Relaxed structures: P63/mmc VP(10-10) on Pm-3m SrHg(100)

4 cells of VP(10-10) on 5 of SrHg(100), with [2-423] along [012]; the film is strained by +0.8% and −0.5% in the plane and −0.1% along its normal. The learned potential PET-MAD placed the film on the substrate, for up to three pairs of terminations. DFT then relaxed up to 6 Å on each side of the interface, with the rest of the substrate held and the rest of the film rigid, and the same atoms of each slab alone.

The interface (15 Hg, 40 P, 15 Sr and 40 V atoms), relaxed in r2SCAN+rVV10:
110
Lattice="3.9486 7.8972 0 -7.8972 3.9486 0 0 0 38.4" pbc="T T F"
Hg -1.974 1.969 6.909
Hg -5.923 5.918 6.909
Hg -1.974 5.918 6.909
Hg 1.974 5.918 6.909
Hg -1.974 9.866 6.909
Sr -3.949 3.946 8.782
Sr -0.001 3.946 8.782
Sr -3.949 7.895 8.782
Sr 0 7.895 8.782
Sr 3.948 7.895 8.782
Hg -1.973 1.978 10.729
Hg -5.922 5.926 10.729
Hg -1.973 5.926 10.729
Hg 1.975 5.926 10.729
Hg -1.973 9.875 10.729
Sr -3.951 3.946 12.675
Sr 0.024 3.99 12.735
Sr -3.956 7.85 12.711
Sr -0.001 7.946 12.702
Sr 3.924 7.872 12.731
Hg -1.771 1.995 14.689
Hg -6.135 5.904 14.7
Hg -1.846 5.913 14.669
Hg 1.989 5.929 14.698
Hg -2.155 9.886 14.68
Sr -3.962 3.927 16.345
Sr 0.001 8.125 16.51
Sr -3.966 7.667 16.566
Sr -0.144 3.956 17.04
Sr -7.789 3.973 17.12
P -3.529 2.375 18.804
P -4.584 5.399 18.797
P 1.453 7.297 18.862
P -5.576 8.363 18.876
V -1.615 1.418 19.886
V -5.447 3.348 19.871
V -2.659 4.419 19.867
V -6.486 6.373 19.9
V -3.645 7.302 19.941
V -0.495 8.342 19.924
V 0.437 5.462 19.979
V -4.57 10.209 19.979
P -0.614 3.428 20.564
P -7.487 4.354 20.562
P -1.601 6.376 20.627
P -2.538 9.278 20.623
P -4.051 3.885 21.614
P 0.921 8.828 21.641
P 1.88 5.86 21.686
P -5.069 6.84 21.651
V -2.06 2.915 22.499
V 0.858 3.884 22.515
V -6.04 4.857 22.499
V -3.06 5.868 22.501
V -0.112 6.849 22.514
V 2.891 7.838 22.513
V -4.032 8.817 22.519
V -1.087 9.797 22.502
P -0.101 1.913 23.405
P -1.098 4.882 23.408
P -2.072 7.833 23.411
P -3.049 10.786 23.409
P -3.555 2.404 24.312
P -4.542 5.366 24.312
P 1.381 7.34 24.312
P -5.529 8.327 24.312
V -1.58 1.418 25.218
V -5.529 3.392 25.219
V -2.567 4.38 25.218
V 0.394 5.367 25.219
V -6.516 6.354 25.219
V -3.555 7.341 25.218
V -0.593 8.328 25.219
V -4.542 10.303 25.218
P -0.594 3.392 26.125
P -7.504 4.379 26.125
P -1.581 6.353 26.125
P -2.568 9.315 26.125
P -4.048 3.885 27.012
P 1.875 5.86 27.012
P -5.035 6.847 27.012
P 0.888 8.821 27.012
V -2.098 2.89 27.913
V 0.912 3.893 27.914
V -5.998 4.881 27.914
V -3.085 5.851 27.913
V -0.075 6.855 27.914
V 2.838 7.826 27.913
V -4.072 8.813 27.913
V -1.062 9.816 27.914
P -0.099 1.91 28.741
P -1.086 4.872 28.741
P -2.073 7.833 28.741
P -3.06 10.795 28.741
P -3.553 2.405 29.831
P -4.54 5.366 29.831
P 1.383 7.341 29.831
P -5.527 8.328 29.831
V -1.473 1.451 30.5
V -5.632 3.356 30.499
V -2.46 4.413 30.5
V 0.291 5.33 30.499
V -6.619 6.318 30.499
V -3.447 7.374 30.5
V -0.696 8.292 30.499
V -4.435 10.336 30.5
P -0.591 3.393 31.565
P -7.502 4.38 31.565
P -1.579 6.355 31.565
P -2.566 9.316 31.565

The strained slab of P63/mmc VP(10-10) alone (40 P and 40 V atoms), relaxed in r2SCAN+rVV10:
80
Lattice="3.9486 7.8972 0 -7.8972 3.9486 0 0 0 25.92" pbc="T T F"
P -3.563 2.404 6.623
P -4.55 5.365 6.623
P 1.373 7.339 6.623
P -5.537 8.327 6.623
V -1.664 1.391 7.638
V -5.462 3.416 7.638
V -2.651 4.353 7.638
V 0.461 5.39 7.638
V -6.449 6.377 7.638
V -3.638 7.314 7.638
V -0.526 8.351 7.638
V -4.625 10.275 7.638
P -0.602 3.391 8.354
P -7.512 4.378 8.354
P -1.589 6.352 8.353
P -2.576 9.314 8.354
P -4.057 3.884 9.379
P 1.866 5.859 9.379
P -5.044 6.846 9.379
P 0.879 8.82 9.379
V -2.066 2.903 10.252
V 0.863 3.879 10.252
V -6.047 4.866 10.252
V -3.053 5.864 10.252
V -0.124 6.841 10.252
V 2.869 7.839 10.252
V -4.041 8.826 10.252
V -1.111 9.802 10.252
P -0.108 1.91 11.149
P -1.095 4.872 11.149
P -2.082 7.833 11.149
P -3.069 10.795 11.149
P -3.563 2.404 12.055
P -4.551 5.365 12.055
P 1.372 7.339 12.055
P -5.538 8.326 12.055
V -1.589 1.417 12.961
V -5.537 3.391 12.961
V -2.576 4.379 12.961
V 0.386 5.366 12.961
V -6.524 6.353 12.961
V -3.563 7.34 12.961
V -0.601 8.327 12.961
V -4.55 10.302 12.961
P -0.603 3.391 13.867
P -7.513 4.378 13.867
P -1.59 6.352 13.867
P -2.577 9.314 13.867
P -4.056 3.884 14.754
P 1.867 5.859 14.754
P -5.043 6.846 14.754
P 0.879 8.82 14.754
V -2.107 2.889 15.655
V 0.903 3.893 15.657
V -6.007 4.88 15.657
V -3.094 5.85 15.655
V -0.084 6.854 15.657
V 2.829 7.825 15.655
V -4.081 8.812 15.655
V -1.071 9.816 15.657
P -0.107 1.909 16.484
P -1.095 4.871 16.484
P -2.082 7.832 16.484
P -3.069 10.794 16.484
P -3.561 2.404 17.574
P -4.548 5.365 17.574
P 1.375 7.34 17.574
P -5.536 8.327 17.574
V -1.482 1.45 18.243
V -5.641 3.355 18.242
V -2.469 4.412 18.243
V 0.282 5.33 18.242
V -6.628 6.317 18.242
V -3.456 7.373 18.243
V -0.705 8.291 18.242
V -4.443 10.335 18.243
P -0.6 3.392 19.308
P -7.51 4.38 19.308
P -1.587 6.354 19.308
P -2.574 9.315 19.308

The interface (15 Hg, 40 P, 15 Sr and 40 V atoms), relaxed in r2SCAN+rVV10:
110
Lattice="3.9486 7.8972 0 -7.8972 3.9486 0 0 0 38.4" pbc="T T F"
Sr -3.948 3.946 7.316
Sr 0.001 3.946 7.316
Sr -3.948 7.894 7.316
Sr 0.001 7.894 7.316
Sr -3.948 11.843 7.316
Hg -1.974 1.975 9.176
Hg -5.922 5.923 9.176
Hg -1.974 5.923 9.176
Hg 1.975 5.923 9.176
Hg -1.974 9.872 9.176
Sr -7.896 3.947 11.203
Sr -3.948 3.947 11.203
Sr 0.001 3.947 11.203
Sr -3.948 7.896 11.203
Sr 0.001 7.896 11.203
Hg -1.974 1.975 12.997
Hg -5.926 5.933 13.142
Hg -1.969 9.858 13.144
Hg -1.801 5.903 13.299
Hg 1.8 5.936 13.301
Sr -0.143 0.204 14.989
Sr -3.804 3.739 14.998
Sr -3.946 7.893 15.003
Sr 0.011 4.105 15.737
Sr -0.012 7.74 15.736
Hg -5.685 5.781 16.449
Hg -2.219 10.008 16.456
Hg 2.705 6.114 17.136
Hg -2.709 5.73 17.151
Hg -1.967 1.97 17.273
P 0.014 5.925 18.372
P 1.005 2.981 18.502
P -5.908 3.951 18.469
P -0.975 8.875 18.502
V 0.058 1.011 19.444
V -3.976 2.947 19.446
V -0.93 3.977 19.443
V 0.959 7.874 19.443
V 1.935 4.905 19.523
V -4.931 5.909 19.462
V -1.904 6.949 19.52
V -2.935 9.894 19.466
P -1.959 1.977 20.229
P -2.937 4.93 20.235
P 2.968 6.925 20.234
P -3.933 7.901 20.208
P 0.489 4.444 21.216
P -6.402 5.433 21.19
P -0.459 7.409 21.215
P -1.465 10.369 21.192
V -0.49 2.46 22.075
V -4.418 4.451 22.075
V -1.48 5.434 22.084
V 1.51 6.42 22.084
V -5.404 7.412 22.075
V -2.463 8.39 22.075
V 0.52 9.393 22.075
V -3.449 11.352 22.075
P -2.452 3.46 22.985
P -3.445 6.423 22.986
P 2.483 8.393 22.986
P -4.421 9.379 22.986
P 1.002 2.965 23.885
P -5.908 3.952 23.885
P 0.015 5.926 23.885
P -0.972 8.888 23.885
V 0.016 0.991 24.791
V -3.933 2.966 24.791
V -0.971 3.953 24.791
V 1.99 4.94 24.791
V -4.92 5.927 24.791
V -1.959 6.914 24.791
V 1.002 7.902 24.791
V -2.946 9.876 24.791
P -1.96 1.978 25.697
P -2.947 4.939 25.697
P 2.976 6.913 25.697
P -3.934 7.901 25.697
P 0.509 4.446 26.584
P -6.401 5.433 26.584
P -0.478 7.407 26.584
P -1.465 10.369 26.584
V -0.454 2.479 27.486
V -4.451 4.437 27.485
V -1.441 5.441 27.486
V 1.472 6.412 27.485
V -5.438 7.399 27.485
V -2.428 8.402 27.486
V 0.485 9.373 27.485
V -3.415 11.364 27.486
P -2.452 3.458 28.313
P -3.439 6.419 28.313
P 2.484 8.394 28.313
P -4.426 9.381 28.313
P 1.004 2.965 29.403
P -5.906 3.952 29.403
P 0.017 5.927 29.403
P -0.97 8.888 29.403
V -0.088 0.955 30.071
V -3.826 2.999 30.072
V -1.075 3.917 30.071
V 2.097 4.973 30.072
V -4.813 5.96 30.072
V -2.062 6.878 30.071
V 1.11 7.935 30.072
V -3.049 9.839 30.071
P -1.957 1.979 31.137
P -2.945 4.941 31.137
P 2.978 6.915 31.137
P -3.932 7.902 31.137
